Relaxed point defects in Mg2SnGe5Se12 (P312)

Each is one defect in a periodic cell, named by the atoms that it adds and removes. Nearby atoms may have rearranged, and its site needn't be the most stable one. Unless it was free, the lattice is the bulk crystal's, which may come from another functional.

Sn in place of one Se atom (Ge15Mg6Se35Sn4, charge +2), relaxed in r2SCAN+rVV10:
60
Lattice="9.7559 5.6326 0 0 11.2651 0 0 0 13.3419" pbc="T T T"
Ge 6.405 3.743 0.032
Ge 0.001 11.263 1.139
Ge 3.145 5.652 1.213
Se 8.625 7.757 1.492
Se 1.9 3.642 1.577
Se 5.071 9.271 1.64
Se 2.296 11.115 1.627
Se 5.483 5.541 1.684
Ge 6.484 11.27 1.695
Se 5.242 13.357 1.69
Se 8.468 14.978 1.688
Se 1.837 7.511 1.761
Sn 9.168 10.402 2.807
Se 1.01 1.932 4.889
Se 4.394 3.932 4.902
Se 1.162 5.6 4.908
Se 7.729 5.556 4.859
Se 4.217 7.514 4.887
Se 1.168 9.561 4.89
Se 4.481 11.224 4.904
Se 7.501 13.168 4.864
Se 7.689 9.479 5.03
Ge 3.294 1.925 5.461
Ge 6.497 7.452 5.455
Ge 0.016 7.592 5.471
Sn 0.03 0.034 6.667
Mg 0.081 3.778 6.749
Mg 6.551 3.804 6.652
Mg 3.298 9.419 6.653
Sn 6.497 11.394 6.736
Sn 3.388 5.66 6.755
Ge 3.304 1.94 7.833
Ge 0.028 7.556 7.836
Ge 6.563 7.579 7.828
Se 2.307 7.516 8.421
Se 8.833 7.505 8.435
Se 5.4 9.537 8.419
Se 2.154 11.233 8.405
Se 8.622 11.225 8.423
Se 8.652 15.159 8.443
Se 2.174 3.912 8.458
Se 5.443 5.599 8.466
Se 5.572 13.21 8.476
Se 1.155 1.887 11.445
Se 1.29 9.364 11.521
Se 4.459 3.665 11.624
Se 0.886 5.548 11.598
Se 7.365 5.552 11.618
Se 4.226 7.647 11.598
Se 7.708 9.349 11.667
Se 4.382 11.167 11.656
Se 7.525 13.313 11.78
Ge 9.664 5.578 12.094
Ge 3.203 5.592 12.17
Ge 6.594 11.273 12.599
Ge 0.128 3.516 12.875
Mg 0.07 7.697 13.158
Ge 3.292 9.519 13.187
Mg 6.369 7.513 13.282
Mg 3.287 13.046 13.26

Sn in place of one Se atom (Ge15Mg6Se35Sn4, charge +4), loosely relaxed in r2SCAN+rVV10:
60
Lattice="9.7559 5.6326 0 0 11.2651 0 0 0 13.3419" pbc="T T T"
Mg 6.482 7.406 0.006
Mg 0.053 7.469 0.011
Mg 3.373 13.072 0.053
Ge 0.145 3.808 0.229
Ge 6.351 14.773 0.307
Ge 6.536 11.137 1.136
Ge 0.024 11.254 1.071
Ge 3.295 5.609 1.223
Se 8.704 7.655 1.621
Se 2.32 11.104 1.62
Se 5.626 5.452 1.732
Se 2.205 7.642 1.714
Se 5.255 9.243 1.68
Se 8.84 11.135 1.747
Se 8.554 14.941 1.674
Se 2.118 3.592 1.754
Se 5.421 13.131 1.858
Se 1.268 5.636 4.732
Se 1.235 9.381 4.71
Se 0.949 1.909 4.851
Se 4.362 3.893 4.908
Se 7.679 5.578 4.891
Se 7.629 9.574 4.919
Se 4.397 11.191 4.895
Se 7.447 13.182 4.859
Se 4.37 7.521 4.966
Ge 9.734 13.123 5.399
Ge 3.24 1.894 5.465
Ge 6.654 7.561 5.567
Sn 0.173 11.076 6.346
Mg 0.112 3.973 6.39
Sn 3.223 5.666 6.64
Mg 3.258 9.385 6.639
Mg 6.479 3.768 6.67
Sn 6.463 11.349 6.664
Ge 3.191 1.917 7.838
Ge 0.02 7.559 7.776
Ge 6.315 7.57 7.94
Se 8.642 15.221 8.291
Se 1.971 3.868 8.388
Se 2.285 7.495 8.402
Se 1.962 11.233 8.361
Se 8.608 11.195 8.353
Se 5.315 5.538 8.505
Se 5.323 9.579 8.513
Se 5.469 13.141 8.456
Sn 8.517 7.794 9.894
Se 7.569 5.711 11.318
Se 1.034 1.987 11.439
Se 4.331 7.603 11.634
Se 1.32 9.187 11.58
Se 4.126 11.164 11.606
Se 0.948 5.424 11.729
Se 7.569 13.417 11.74
Se 4.606 3.634 11.751
Se 7.666 9.396 11.835
Ge 0.072 11.133 12.037
Ge 6.394 11.41 12.099
Ge 3.28 5.555 12.192
Ge 3.262 9.299 13.328

Sn in place of one Se atom (Ge15Mg6Se35Sn4, charge +3, atomic moments summing to 0.7 μB), loosely relaxed in r2SCAN+rVV10:
60
Lattice="9.7559 5.6326 0 0 11.2651 0 0 0 13.3419" pbc="T T T"
Mg 0.104 7.452 0.027
Ge 0.169 3.738 0.122
Mg 3.399 13.064 0.055
Ge 6.4 14.75 0.312
Ge 6.608 11.127 1.139
Ge 0.061 11.228 1.133
Ge 3.35 5.598 1.219
Se 8.723 7.631 1.622
Se 2.148 3.612 1.735
Se 5.683 5.446 1.724
Se 2.258 7.633 1.705
Se 5.332 9.222 1.663
Se 2.368 11.071 1.662
Se 8.903 11.08 1.725
Se 8.588 14.907 1.697
Se 5.447 13.109 1.84
Se 1.22 5.645 4.725
Se 1.173 9.401 4.735
Se 0.841 1.919 4.838
Se 4.27 3.863 4.904
Se 7.573 5.599 4.902
Se 4.338 7.515 4.931
Se 7.54 9.58 4.937
Se 4.29 11.208 4.904
Se 7.376 13.194 4.865
Ge 9.669 13.12 5.383
Ge 3.12 1.895 5.491
Ge 6.571 7.577 5.698
Sn 0.041 11.088 6.32
Mg 0.032 4.005 6.381
Sn 3.213 5.72 6.622
Mg 3.215 9.337 6.603
Mg 6.382 3.772 6.662
Sn 6.365 11.342 6.675
Ge 9.715 13.179 7.756
Ge 3.073 1.954 7.87
Ge 6.391 7.594 8.103
Se 8.557 15.181 8.276
Se 1.888 3.934 8.358
Se 5.228 5.539 8.448
Se 2.218 7.538 8.392
Se 5.179 9.596 8.437
Se 8.527 11.203 8.355
Se 1.673 11.396 8.455
Se 5.361 13.149 8.481
Sn 8.827 7.73 9.687
Se 7.752 5.772 11.239
Se 4.381 7.598 11.628
Se 1.398 9.208 11.609
Se 4.242 11.155 11.626
Se 1.238 2.013 11.675
Se 4.708 3.64 11.738
Se 1.021 5.457 11.71
Se 7.79 9.324 11.728
Se 7.633 13.391 11.754
Ge 0.181 11.162 12.111
Ge 6.529 11.33 12.102
Ge 3.348 5.548 12.188
Mg 6.561 7.394 13.281
Ge 3.339 9.311 13.334

Sn in place of one Se atom (Ge15Mg6Se35Sn4, charge +1, atomic moments summing to 0.6 μB), relaxed in r2SCAN+rVV10:
60
Lattice="9.7559 5.6326 0 0 11.2651 0 0 0 13.3419" pbc="T T T"
Ge 6.403 3.74 0.042
Ge 9.731 16.858 1.141
Ge 3.231 5.583 1.298
Se 5.091 9.319 1.535
Se 8.608 7.654 1.6
Se 2.29 11.019 1.605
Se 5.251 13.35 1.649
Se 5.568 5.604 1.711
Ge 6.597 11.294 1.71
Se 8.481 14.894 1.659
Se 1.614 7.273 1.845
Se 2.244 3.532 1.911
Sn 9.729 10.603 2.405
Se 0.99 1.908 4.897
Se 4.417 3.908 4.933
Se 7.709 5.556 4.888
Se 4.211 7.506 4.898
Se 1.146 9.522 4.897
Se 7.65 9.483 4.95
Se 4.444 11.212 4.876
Se 7.477 13.17 4.88
Se 1.118 5.542 4.997
Ge 3.277 1.911 5.464
Ge 6.501 7.486 5.473
Ge 9.742 13.196 5.495
Mg 3.279 9.412 6.647
Sn 0.022 0.026 6.668
Mg 0.015 3.75 6.743
Mg 6.546 3.783 6.681
Sn 3.371 5.639 6.747
Sn 6.504 11.307 6.675
Ge 3.292 1.922 7.833
Ge 6.54 7.554 7.845
Ge 0.019 7.54 7.857
Se 2.309 7.501 8.421
Se 5.374 9.516 8.418
Se 2.141 11.214 8.403
Se 8.606 11.214 8.437
Se 5.567 13.149 8.441
Se 2.153 3.887 8.457
Se 5.422 5.574 8.475
Se 8.814 7.493 8.451
Se 8.653 15.149 8.458
Se 1.31 9.43 11.476
Se 1.073 2.001 11.555
Se 0.9 5.612 11.576
Se 7.372 5.574 11.609
Se 4.241 7.656 11.624
Se 7.581 9.351 11.559
Se 4.363 11.327 11.6
Se 4.446 3.723 11.656
Se 7.515 13.35 11.731
Ge 9.662 5.625 12.105
Ge 3.17 5.625 12.248
Ge 6.588 11.306 12.578
Ge 9.605 9.245 12.948
Ge 3.369 9.663 13.032
Mg 0.077 7.732 13.054
Mg 3.209 1.856 13.295
Mg 6.421 7.526 13.288

Ge in place of one Mg atom (Ge16Mg5Se36Sn3, charge +2), relaxed in r2SCAN+rVV10:
60
Lattice="9.7559 5.6326 0 0 11.2651 0 0 0 13.3419" pbc="T T T"
Mg 6.501 7.491 0.01
Ge 3.23 9.304 0.01
Ge 3.263 13.135 0
Ge 3.289 5.63 1.198
Ge 9.741 5.658 1.172
Ge 6.488 11.233 1.191
Se 2.064 3.625 1.665
Se 5.602 5.482 1.7
Se 2.137 7.642 1.708
Se 8.658 7.689 1.691
Se 5.229 9.299 1.686
Se 8.803 11.141 1.722
Se 2.339 11.202 1.651
Se 5.338 13.282 1.651
Se 8.538 14.947 1.693
Se 0.975 1.889 4.898
Se 4.384 3.868 4.916
Se 1.181 5.555 4.873
Se 7.685 5.564 4.908
Se 4.24 7.511 4.912
Se 1.144 9.513 4.895
Se 7.633 9.494 4.931
Se 4.43 11.184 4.898
Se 7.471 13.153 4.867
Ge 0.003 7.517 5.436
Ge 6.513 7.507 5.525
Ge 3.255 13.141 5.486
Sn 0.011 0.017 6.67
Mg 0.02 3.764 6.672
Sn 3.258 5.64 6.669
Mg 3.273 9.391 6.675
Sn 6.505 11.28 6.666
Mg 6.517 15.026 6.668
Ge 0.009 7.527 7.815
Ge 3.268 1.903 7.854
Ge 6.522 7.523 7.905
Se 2.122 3.875 8.446
Se 2.285 7.478 8.423
Se 2.118 11.192 8.426
Se 8.612 11.193 8.413
Se 5.554 13.12 8.431
Se 8.639 15.129 8.431
Se 5.36 5.543 8.45
Se 8.814 7.483 8.465
Se 5.373 9.503 8.469
Se 7.452 5.568 11.621
Se 4.316 7.644 11.632
Se 1.293 9.283 11.635
Se 7.727 9.301 11.628
Se 7.569 13.337 11.643
Se 1.126 2.026 11.678
Se 4.462 3.612 11.68
Se 0.915 5.53 11.653
Se 4.169 11.278 11.68
Ge 0.014 11.216 12.136
Ge 6.519 11.282 12.145
Ge 3.218 5.61 12.157
Ge 6.559 3.794 13.323
Mg 0.004 7.498 13.328
Ge 9.68 9.407 13.34

Ge in place of one Sn atom (Ge16Mg6Se36Sn2, charge -2), relaxed in r2SCAN+rVV10:
60
Lattice="9.7559 5.6326 0 0 11.2651 0 0 0 13.3419" pbc="T T T"
Mg 3.22 1.863 0.005
Ge 6.492 3.756 0.005
Mg 0.009 7.498 0.001
Ge 9.738 9.384 0.014
Ge 3.248 5.626 1.183
Ge 9.752 5.632 1.179
Ge 6.522 11.276 1.191
Se 2.033 3.67 1.708
Se 5.563 5.531 1.694
Se 8.631 7.633 1.714
Se 2.164 7.66 1.707
Se 5.306 9.324 1.706
Se 2.299 11.146 1.719
Se 8.813 11.195 1.739
Se 5.391 13.297 1.683
Se 8.526 14.928 1.674
Se 0.972 1.86 4.885
Se 4.413 3.86 4.918
Se 1.16 5.524 4.893
Se 7.677 5.562 4.891
Se 4.21 7.54 4.909
Se 1.103 9.494 4.888
Se 7.632 9.495 4.92
Se 4.415 11.197 4.913
Se 7.478 13.14 4.902
Ge 3.226 1.888 5.486
Ge 0.016 7.511 5.465
Ge 6.504 7.495 5.487
Sn 3.254 5.642 6.642
Mg 0.009 3.691 6.671
Ge 9.741 5.644 6.657
Mg 3.188 9.43 6.68
Sn 6.503 11.27 6.681
Mg 6.57 15.054 6.663
Ge 9.752 13.162 7.832
Ge 3.251 1.882 7.856
Ge 6.519 7.542 7.854
Se 2.123 3.873 8.428
Se 5.36 5.557 8.408
Se 2.284 7.474 8.419
Se 8.781 7.458 8.443
Se 5.333 9.506 8.432
Se 2.061 11.228 8.44
Se 8.621 11.161 8.408
Se 5.55 13.14 8.426
Se 8.643 15.125 8.432
Se 1.055 2.014 11.619
Se 0.951 5.59 11.628
Se 7.439 5.56 11.648
Se 4.347 7.636 11.614
Se 1.235 9.288 11.628
Se 7.741 9.318 11.615
Se 4.181 11.225 11.641
Se 4.492 3.665 11.655
Se 7.565 13.304 11.653
Ge 3.245 5.626 12.146
Ge 9.751 16.869 12.149
Ge 6.487 11.255 12.151
Mg 6.507 7.514 13.332
Ge 3.253 9.383 13.327

Ge in place of one Se atom (Ge16Mg6Se35Sn3, charge +2), loosely relaxed in r2SCAN+rVV10:
60
Lattice="9.7559 5.6326 0 0 11.2651 0 0 0 13.3419" pbc="T T T"
Ge 6.467 14.989 0.032
Ge 3.194 5.646 1.151
Ge 0.05 11.256 1.171
Se 8.645 7.739 1.51
Se 1.847 3.723 1.582
Se 5.514 5.506 1.677
Se 2.022 7.627 1.652
Se 5.183 9.263 1.696
Se 2.341 11.131 1.681
Ge 6.635 11.217 1.673
Se 5.372 13.306 1.723
Se 8.523 14.952 1.682
Ge 8.97 10.154 2.904
Se 1.052 5.622 4.756
Se 7.678 5.56 4.831
Se 0.964 1.941 4.869
Se 4.339 3.936 4.859
Se 4.154 7.533 4.852
Se 1.107 9.566 4.876
Se 4.442 11.234 4.902
Se 7.413 13.206 4.873
Se 7.634 9.484 5.001
Ge 3.245 1.934 5.445
Ge 6.436 7.449 5.415
Ge 9.699 13.22 5.424
Mg 6.491 3.829 6.645
Mg 3.247 9.433 6.643
Mg 0.035 3.787 6.7
Sn 3.3 5.665 6.68
Sn 9.732 5.675 6.651
Sn 6.438 11.446 6.75
Ge 3.237 1.957 7.818
Ge 6.506 7.593 7.792
Ge 9.743 13.192 7.792
Se 2.104 3.934 8.419
Se 5.367 5.618 8.416
Se 2.264 7.514 8.386
Se 8.776 7.516 8.407
Se 5.354 9.552 8.403
Se 2.099 11.243 8.393
Se 8.584 11.227 8.389
Se 8.609 15.158 8.413
Se 5.497 13.235 8.484
Se 1.202 1.892 11.48
Se 1.343 9.376 11.538
Se 4.501 3.632 11.635
Se 7.414 5.535 11.629
Se 0.931 5.557 11.564
Se 4.273 7.657 11.589
Se 7.773 9.319 11.677
Se 4.414 11.115 11.749
Se 7.561 13.29 11.761
Ge 3.255 5.587 12.114
Ge 9.713 16.844 12.123
Ge 6.65 11.244 12.584
Ge 0.195 3.55 12.891
Mg 0.104 7.701 13.131
Mg 6.404 7.491 13.28
Ge 3.301 9.402 13.315
Mg 3.342 13.035 13.327

Ge in place of one Se atom (Ge16Mg6Se35Sn3, charge +4), relaxed in r2SCAN+rVV10:
60
Lattice="9.7559 5.6326 0 0 11.2651 0 0 0 13.3419" pbc="T T T"
Ge 6.614 3.915 0.032
Ge 3.339 9.509 0.014
Mg 3.478 13.191 0.039
Ge 3.345 5.775 1.093
Ge 0.164 0.184 1.295
Se 2.048 3.815 1.487
Se 8.749 8.066 1.545
Ge 6.528 11.31 1.527
Se 2.175 7.761 1.635
Se 5.637 5.635 1.694
Se 8.633 15.116 1.703
Se 5.222 9.338 1.77
Se 2.465 11.259 1.754
Se 5.542 13.439 1.817
Ge 8.39 10.243 2.996
Se 0.673 5.63 3.865
Se 7.598 5.424 4.821
Se 1.023 9.415 4.792
Se 0.86 1.836 4.924
Se 4.16 3.863 4.891
Se 4.022 7.374 4.931
Se 7.218 13.049 4.88
Se 4.344 11.12 4.967
Se 7.543 9.345 5.095
Ge 9.548 13.055 5.182
Ge 6.327 7.272 5.442
Ge 3.142 1.824 5.497
Mg 6.422 14.956 6.612
Sn 9.667 16.744 6.621
Mg 3.152 9.317 6.66
Sn 6.299 11.336 6.846
Sn 3.392 5.51 6.875
Mg 9.679 9.107 6.859
Ge 9.704 12.926 7.572
Ge 6.461 7.486 7.83
Ge 3.149 1.822 7.872
Se 2.167 7.38 8.337
Se 8.589 14.881 8.283
Se 2.001 11.104 8.413
Se 8.515 11.052 8.351
Se 2.02 3.821 8.459
Se 5.419 5.457 8.497
Se 8.713 7.26 8.475
Se 5.258 9.411 8.466
Se 5.403 13.148 8.553
Se 1.319 2.038 11.493
Se 1.081 5.733 11.528
Se 4.365 7.847 11.577
Se 1.408 9.577 11.604
Se 4.659 3.755 11.657
Se 7.524 5.686 11.67
Se 7.935 9.43 11.683
Se 4.515 11.231 11.808
Se 7.693 13.424 11.763
Ge 3.413 5.74 12.058
Ge 0.053 0.161 12.226
Ge 6.806 11.354 12.465
Ge 0.406 3.776 12.872
Mg 0.224 7.858 13.154
Mg 6.486 7.64 13.296

Ge in place of one Se atom (Ge16Mg6Se35Sn3, charge +3, atomic moments summing to 0.7 μB), relaxed in r2SCAN+rVV10:
60
Lattice="9.7559 5.6326 0 0 11.2651 0 0 0 13.3419" pbc="T T T"
Ge 3.348 9.441 0.016
Mg 3.382 13.078 0.011
Ge 6.553 3.798 0.051
Ge 3.252 5.7 1.14
Ge 0.114 11.282 1.199
Se 8.738 7.771 1.527
Se 1.862 3.805 1.579
Se 2.095 7.69 1.641
Ge 6.594 11.281 1.624
Se 5.561 5.547 1.704
Se 2.408 11.172 1.717
Se 8.588 14.967 1.686
Se 5.256 9.281 1.752
Se 5.42 13.372 1.753
Ge 8.828 10.199 2.945
Se 0.907 5.582 4.573
Se 7.623 5.509 4.82
Se 1.048 9.523 4.842
Se 0.908 1.887 4.86
Se 4.249 3.908 4.854
Se 4.067 7.471 4.88
Se 4.388 11.189 4.912
Se 7.326 13.154 4.865
Se 7.564 9.436 5.005
Ge 3.184 1.889 5.443
Ge 6.365 7.386 5.406
Ge 9.619 13.182 5.362
Mg 6.437 3.782 6.629
Sn 9.676 5.619 6.638
Mg 3.183 9.396 6.639
Mg 9.73 9.356 6.679
Sn 3.325 5.602 6.756
Sn 6.363 11.411 6.771
Ge 9.68 13.128 7.736
Ge 3.179 1.908 7.817
Ge 6.469 7.566 7.785
Se 2.037 3.89 8.404
Se 5.371 5.57 8.445
Se 2.196 7.462 8.358
Se 8.732 7.461 8.402
Se 5.292 9.51 8.405
Se 2.037 11.197 8.384
Se 8.532 11.169 8.363
Se 8.561 15.092 8.388
Se 5.435 13.21 8.495
Se 1.275 1.933 11.486
Se 1.019 5.604 11.535
Se 1.42 9.438 11.537
Se 4.348 7.72 11.612
Se 4.576 3.665 11.674
Se 7.48 5.588 11.656
Se 7.867 9.364 11.722
Se 4.494 11.145 11.781
Se 7.626 13.349 11.75
Ge 3.337 5.64 12.095
Ge 0.033 11.258 12.145
Ge 6.747 11.302 12.537
Ge 0.312 3.618 12.894
Mg 0.188 7.746 13.101
Mg 6.485 7.53 13.33

Ge in place of one Se atom (Ge16Mg6Se35Sn3, charge +1, atomic moments summing to 0.7 μB), loosely relaxed in r2SCAN+rVV10:
60
Lattice="9.7559 5.6326 0 0 11.2651 0 0 0 13.3419" pbc="T T T"
Mg 3.217 13.102 0.04
Ge 6.416 3.704 0.097
Ge 3.158 5.599 1.239
Ge 9.727 5.646 1.23
Ge 6.609 11.187 1.557
Se 5.499 5.533 1.675
Se 1.926 7.557 1.688
Se 5.139 9.255 1.681
Ge 9.497 9.801 1.693
Se 2.271 11.111 1.728
Se 5.337 13.284 1.722
Se 8.496 14.904 1.667
Se 8.425 7.549 1.92
Se 2.173 3.56 1.95
Se 0.989 1.924 4.91
Se 4.434 3.917 4.942
Se 1.186 5.595 4.901
Se 4.243 7.551 4.875
Se 1.142 9.545 4.911
Se 7.658 9.538 4.909
Se 4.452 11.243 4.884
Se 7.493 13.19 4.888
Se 7.695 5.574 4.952
Ge 3.279 1.932 5.473
Ge 6.52 7.545 5.478
Ge 0.017 7.554 5.474
Mg 3.283 9.435 6.639
Sn 0.026 0.044 6.692
Mg 0.03 3.809 6.674
Mg 6.533 3.805 6.713
Sn 3.296 5.688 6.664
Sn 6.525 11.327 6.66
Ge 3.282 1.94 7.839
Ge 0.025 7.573 7.841
Ge 6.511 7.578 7.849
Se 2.142 3.914 8.424
Se 2.312 7.531 8.41
Se 8.796 7.529 8.429
Se 5.36 9.554 8.41
Se 2.145 11.225 8.423
Se 8.625 11.231 8.415
Se 5.558 13.153 8.438
Se 5.371 5.607 8.461
Se 8.65 15.171 8.474
Se 0.942 5.721 11.414
Se 7.519 9.314 11.445
Se 1.127 2.013 11.54
Se 1.261 9.472 11.553
Se 4.477 3.653 11.658
Se 7.372 5.563 11.666
Se 4.236 7.665 11.651
Se 7.511 13.309 11.719
Se 4.256 11.176 11.752
Ge 3.22 5.588 12.187
Ge 9.651 5.681 12.191
Ge 6.534 11.269 12.448
Ge 9.642 9.466 12.553
Mg 0.067 7.724 13.105
Mg 6.423 7.509 13.323
Ge 3.22 9.429 13.312

Se in place of one Mg atom (Ge15Mg5Se37Sn3, charge +2), loosely relaxed in r2SCAN+rVV10:
60
Lattice="9.7559 5.6326 0 0 11.2651 0 0 0 13.3419" pbc="T T T"
Ge 6.569 3.798 0.008
Mg 6.502 7.504 0.009
Ge 3.291 5.636 1.212
Ge 9.748 5.674 1.161
Ge 6.5 11.232 1.182
Se 2.028 3.671 1.715
Se 5.602 5.495 1.714
Se 2.151 7.663 1.704
Se 8.668 7.706 1.684
Se 5.239 9.308 1.694
Se 2.341 11.144 1.687
Se 8.81 11.162 1.716
Se 5.41 13.309 1.71
Se 8.535 14.97 1.704
Se 0.97 1.881 4.895
Se 4.383 3.861 4.916
Se 1.183 5.551 4.865
Se 7.678 5.563 4.916
Se 4.239 7.512 4.909
Se 1.135 9.511 4.897
Se 7.629 9.497 4.932
Se 4.422 11.177 4.9
Se 7.467 13.148 4.868
Ge 0 7.51 5.438
Ge 6.508 7.51 5.529
Ge 3.249 13.136 5.484
Sn 0.001 0.008 6.673
Mg 0.013 3.758 6.67
Sn 3.253 5.64 6.666
Mg 3.262 9.389 6.674
Sn 6.5 11.277 6.67
Mg 6.516 15.023 6.669
Ge 0.005 7.52 7.812
Ge 3.258 1.899 7.851
Ge 6.515 7.522 7.905
Se 2.113 3.871 8.441
Se 2.281 7.476 8.422
Se 2.109 11.189 8.428
Se 8.607 11.188 8.415
Se 5.543 13.119 8.435
Se 8.63 15.122 8.429
Se 5.352 5.541 8.451
Se 8.806 7.478 8.47
Se 5.365 9.503 8.468
Se 1.094 2.03 11.618
Se 0.92 5.534 11.642
Se 7.449 5.56 11.633
Se 4.312 7.647 11.636
Se 1.279 9.274 11.63
Se 7.731 9.303 11.616
Se 4.19 11.179 11.615
Se 7.557 13.339 11.642
Se 4.527 3.65 11.654
Ge 0.02 11.218 12.122
Ge 6.528 11.275 12.146
Ge 3.215 5.611 12.173
Ge 3.243 9.308 13.334
Ge 9.687 9.421 13.33
Se 3.282 13.123 13.339
Mg 9.753 13.136 13.332

Se in place of one Mg atom (Ge15Mg5Se37Sn3, charge -2), loosely relaxed in r2SCAN+rVV10:
60
Lattice="9.7559 5.6326 0 0 11.2651 0 0 0 13.3419" pbc="T T T"
Ge 6.54 3.789 0.001
Mg 6.499 7.509 0.025
Ge 3.236 9.354 0.013
Se 3.305 13.124 0.001
Ge 3.297 5.649 1.199
Ge 9.735 5.679 1.191
Ge 6.526 11.223 1.174
Se 2.09 7.613 1.725
Se 8.59 7.638 1.748
Se 5.358 13.228 1.748
Se 8.624 14.95 1.73
Se 2.17 3.663 1.786
Se 5.558 5.627 1.777
Se 5.36 9.294 1.766
Se 2.285 11.296 1.784
Se 8.797 11.269 1.768
Se 0.966 1.88 4.895
Se 4.397 3.843 4.914
Se 1.169 5.539 4.875
Se 7.661 5.542 4.909
Se 4.232 7.514 4.895
Se 1.148 9.485 4.904
Se 7.657 9.472 4.921
Se 4.41 11.17 4.893
Se 7.465 13.151 4.873
Ge 6.504 7.501 5.505
Ge 3.247 13.13 5.483
Ge 9.75 13.131 5.451
Mg 0.007 3.752 6.673
Sn 3.251 5.638 6.662
Sn 9.748 5.627 6.666
Mg 3.259 9.382 6.668
Sn 6.506 11.263 6.66
Mg 6.507 15.012 6.675
Ge 0.002 7.521 7.826
Ge 3.251 1.889 7.851
Ge 6.508 7.516 7.88
Se 2.097 3.857 8.434
Se 5.352 5.537 8.44
Se 2.279 7.492 8.427
Se 5.351 9.488 8.444
Se 2.103 11.179 8.426
Se 8.616 11.181 8.418
Se 5.53 13.111 8.443
Se 8.604 15.113 8.428
Se 8.794 7.477 8.456
Se 7.644 13.225 11.55
Se 1.19 1.927 11.561
Se 4.417 3.672 11.557
Se 7.477 5.642 11.622
Se 0.949 5.655 11.592
Se 4.37 7.616 11.623
Se 1.167 9.275 11.583
Se 7.644 9.261 11.57
Se 4.232 11.276 11.583
Ge 6.547 11.261 12.139
Ge 3.214 5.64 12.16
Ge 0.017 11.229 12.15
Ge 9.733 9.403 13.335
Mg 9.74 13.142 13.317

Se in place of one Mg atom (Ge15Mg5Se37Sn3, charge +1, atomic moments summing to 0.7 μB), loosely relaxed in r2SCAN+rVV10:
60
Lattice="9.7559 5.6326 0 0 11.2651 0 0 0 13.3419" pbc="T T T"
Mg 6.525 7.52 0.013
Ge 9.691 9.425 0.01
Ge 6.549 15.038 0.033
Ge 3.297 5.635 1.217
Ge 9.724 5.672 1.16
Ge 6.501 11.252 1.182
Se 5.609 5.518 1.715
Se 2.158 7.672 1.682
Se 8.635 7.659 1.735
Se 5.248 9.319 1.686
Se 2.327 11.167 1.659
Se 5.406 13.319 1.719
Se 8.543 14.941 1.698
Se 2.076 3.691 1.797
Se 8.791 11.201 1.751
Se 0.971 1.888 4.893
Se 4.393 3.862 4.924
Se 1.183 5.549 4.866
Se 7.68 5.558 4.92
Se 4.244 7.513 4.902
Se 1.133 9.51 4.897
Se 7.64 9.5 4.928
Se 4.425 11.186 4.898
Se 7.47 13.154 4.887
Ge 0.004 7.509 5.445
Ge 6.514 7.513 5.519
Ge 3.25 13.14 5.485
Sn 0.005 0.011 6.671
Mg 0.017 3.76 6.671
Sn 3.257 5.645 6.662
Mg 3.266 9.391 6.661
Sn 6.506 11.276 6.67
Mg 6.519 15.025 6.679
Ge 0.014 7.524 7.819
Ge 3.256 1.896 7.851
Ge 6.517 7.528 7.893
Se 2.117 3.872 8.438
Se 5.355 5.547 8.443
Se 2.293 7.487 8.416
Se 2.11 11.181 8.421
Se 8.615 11.191 8.417
Se 5.539 13.116 8.439
Se 8.633 15.125 8.431
Se 8.806 7.481 8.465
Se 5.361 9.505 8.452
Se 1.12 1.975 11.573
Se 7.444 5.546 11.65
Se 0.939 5.58 11.608
Se 4.343 7.636 11.636
Se 1.253 9.257 11.611
Se 7.711 9.291 11.597
Se 4.195 11.151 11.584
Se 4.504 3.648 11.674
Se 7.547 13.322 11.658
Ge 0.022 11.205 12.122
Ge 6.514 11.25 12.147
Ge 3.205 5.621 12.177
Se 3.196 1.878 13.337
Ge 3.253 9.319 13.292
Mg 9.751 13.108 13.329

Se in place of one Mg atom (Ge15Mg5Se37Sn3, charge -1, atomic moments summing to 0.7 μB), loosely relaxed in r2SCAN+rVV10:
60
Lattice="9.7559 5.6326 0 0 11.2651 0 0 0 13.3419" pbc="T T T"
Mg 6.474 7.527 0.025
Ge 3.223 9.323 0.016
Ge 9.741 9.407 0.025
Se 3.317 13.061 0.005
Ge 3.28 5.644 1.185
Ge 9.739 5.683 1.187
Ge 6.524 11.21 1.191
Se 5.567 5.575 1.728
Se 2.09 7.606 1.73
Se 8.607 7.669 1.726
Se 8.819 11.246 1.74
Se 5.367 13.251 1.698
Se 8.574 14.962 1.695
Se 2.111 3.675 1.773
Se 5.354 9.298 1.791
Se 2.28 11.267 1.799
Se 0.966 1.88 4.904
Se 4.386 3.851 4.909
Se 1.173 5.535 4.879
Se 7.666 5.547 4.904
Se 4.235 7.511 4.9
Se 1.137 9.491 4.907
Se 7.655 9.484 4.934
Se 4.416 11.171 4.899
Se 7.467 13.145 4.872
Ge 6.508 7.505 5.509
Ge 3.249 13.132 5.485
Ge 9.753 13.127 5.451
Mg 0.01 3.75 6.681
Sn 3.248 5.637 6.663
Sn 9.748 5.631 6.668
Mg 3.26 9.38 6.672
Sn 6.506 11.265 6.664
Mg 6.508 15.014 6.663
Ge 0.002 7.519 7.825
Ge 3.252 1.887 7.852
Ge 6.512 7.517 7.882
Se 2.105 3.858 8.441
Se 5.352 5.534 8.427
Se 2.277 7.48 8.431
Se 2.105 11.175 8.427
Se 8.612 11.18 8.418
Se 5.536 13.109 8.434
Se 8.607 15.117 8.421
Se 8.797 7.471 8.464
Se 5.358 9.492 8.453
Se 1.146 1.97 11.605
Se 4.476 3.685 11.552
Se 0.942 5.598 11.625
Se 7.461 5.638 11.627
Se 4.356 7.614 11.601
Se 1.172 9.278 11.563
Se 7.695 9.284 11.616
Se 4.234 11.285 11.595
Se 7.627 13.268 11.582
Ge 3.233 5.628 12.146
Ge 0.017 11.22 12.149
Ge 6.551 11.277 12.158
Ge 6.539 3.819 13.296
Mg 0.006 7.527 13.307
